Relaxed surfaces of RbPaN2 (R-3m)

Miller indices refer to the conventional cell with roughly a = 3.6 Å, c = 19.1 Å. A slab's termination, or an adsorbate's site, needn't be the most stable one. Unless it was free, the lattice is the bulk crystal's, which may come from another functional.

A (0001) slab (8 N, 4 Pa and 4 Rb atoms), relaxed in r2SCAN:
16
Lattice="3.6083 0 0 0 6.2497 0 0 0 29.3218" pbc="T T F"
Rb 0 0.194 8.238
N 1.804 5.312 10.231
N 0 2.035 10.373
Pa 0 4.175 11.214
Pa 1.804 1.061 11.391
N 1.804 3.197 12.292
N 0 6.203 12.367
Rb 1.804 5.163 14.612
Rb 0 2.129 14.71
N 1.804 1.088 16.955
N 0 4.094 17.03
Pa 0 6.231 17.93
Pa 1.804 3.116 18.107
N 1.804 5.256 18.949
N 0 1.98 19.091
Rb 1.804 0.847 21.084

A (0001) slab (4 N, 2 Pa and 2 Rb atoms), relaxed in r2SCAN with the first 3 atoms held:
8
Lattice="3.6083 0 0 -1.8041 3.1249 0 0 0 26.9912" pbc="T T F"
Rb 0 0 12.33
N 0 2.083 14.661
Pa 1.804 1.042 15.686
N 0 0 8.242
Pa 0 2.083 9.038
N 1.804 1.042 10.173
N 0 0 16.766
Rb 0 2.083 18.955

A (10-14) slab (12 N, 6 Pa and 6 Rb atoms), relaxed in r2SCAN:
24
Lattice="3.6083 0 0 0 7.8991 0 0 0 29.8628" pbc="T T F"
Rb 1.804 2.908 7.955
N 0 5.575 8.231
Pa 1.804 6.851 8.395
N 0 0.413 8.64
N 1.804 7.155 10.598
Pa 0 0.704 10.926
Rb 0 4.578 10.947
N 1.804 2.092 11.288
N 0 0.889 13.24
Pa 1.804 2.304 13.606
Rb 1.804 6.258 13.574
N 0 3.721 13.959
N 1.804 2.529 15.904
Pa 0 3.947 16.257
Rb 0 7.892 16.289
N 1.804 5.362 16.623
N 0 4.159 18.575
Rb 1.804 1.673 18.915
Pa 1.804 5.546 18.936
N 0 6.995 19.265
N 1.804 5.838 21.223
Pa 0 7.299 21.467
N 1.804 0.676 21.632
Rb 0 3.343 21.908

A (10-17) slab (28 N, 14 Pa and 14 Rb atoms), relaxed in r2SCAN:
56
Lattice="7.2166 0 0 -1.8041 9.9096 0 0 0 30.7134" pbc="T T F"
Rb 5.414 9.308 7.719
N -0.062 7.466 9.003
N 3.672 7.467 9.005
Pa 1.805 6.076 9.128
Pa 5.413 5.986 9.221
N 0.039 4.742 9.355
N 3.569 4.749 9.366
Rb 5.365 2.223 9.898
Rb 1.835 2.277 9.87
N 5.409 9.886 10.987
Pa 3.608 8.445 11.087
Pa 0.002 8.452 11.081
N 1.808 9.889 11.094
N 5.415 6.948 11.231
N 1.803 6.97 11.16
Rb 0.023 4.592 12.248
Rb 3.585 4.598 12.26
Pa 0 0.824 13.205
Pa 3.608 0.809 13.224
N 1.802 2.264 13.191
N 5.414 2.268 13.178
N -0.018 9.258 13.245
N 3.627 9.257 13.253
Rb 1.797 6.909 14.29
Rb 5.42 6.919 14.281
N 0.005 4.55 15.335
N 3.603 4.551 15.326
N -0.005 1.635 15.378
N 3.614 1.634 15.387
Pa 1.802 3.087 15.363
Pa 5.414 3.098 15.35
Rb -0.007 9.176 16.433
Rb 3.616 9.186 16.423
N 1.802 3.917 17.536
N 5.415 3.921 17.523
Pa 0 5.361 17.508
Pa 3.608 5.376 17.49
N 1.785 6.838 17.46
N 5.431 6.836 17.468
Rb -0.023 1.593 18.466
Rb 3.632 1.587 18.453
N -0.002 9.146 19.482
N 3.605 6.206 19.619
Pa 1.804 7.65 19.627
Pa 5.411 7.643 19.633
N 3.61 9.125 19.553
N 0.003 6.208 19.726
Rb 5.382 3.908 20.843
Rb 1.852 3.962 20.815
N 3.648 1.436 21.347
N -0.039 1.443 21.359
Pa 1.803 0.199 21.492
Pa 5.411 0.11 21.586
N 1.74 8.627 21.708
N 5.474 8.629 21.71
Rb -0.002 6.786 22.994

A (1 0 -1 10) slab (14 N, 7 Pa and 7 Rb atoms), relaxed in r2SCAN:
28
Lattice="3.6083 0 0 0 12.3909 0 0 0 26.6493" pbc="T T F"
Rb 0 5.084 7.241
N 0 2.351 8.093
Pa 1.804 0.941 8.421
N 0 12.083 8.764
N 1.804 4.922 9.597
Rb 1.804 9.641 9.647
Pa 0 3.526 10.058
N 1.804 2.079 10.348
N 0 7.711 11.277
Pa 1.804 6.296 11.496
Rb 0 12.282 11.737
N 0 4.844 11.885
N 1.804 10.254 13.125
Rb 1.804 2.627 13.325
Pa 0 8.822 13.325
N 1.804 7.391 13.524
N 0 0.41 14.764
Rb 0 5.363 14.912
Pa 1.804 11.349 15.153
N 0 9.934 15.372
N 1.804 3.175 16.301
Pa 0 1.728 16.592
Rb 1.804 8.004 17.002
N 1.804 0.332 17.052
N 0 5.561 17.885
Pa 1.804 4.313 18.228
N 0 2.902 18.556
Rb 0 0.17 19.408
